Relaxed crystal structures

Ba4Cu3Si20 (Pm-3n), relaxed in r2SCAN:
{"group": "Pm-3n", "cell": {"a": 10.343}, "sites": [["Ba", "2a", 0, 0, 0], ["Ba", "6d", 0.25, 0.5, 0], ["Cu", "6c", 0.25, 0, 0.5], ["Si", "16i", 0.1839, 0.1839, 0.1839], ["Si", "24k", 0, 0.3115, 0.1196]]}
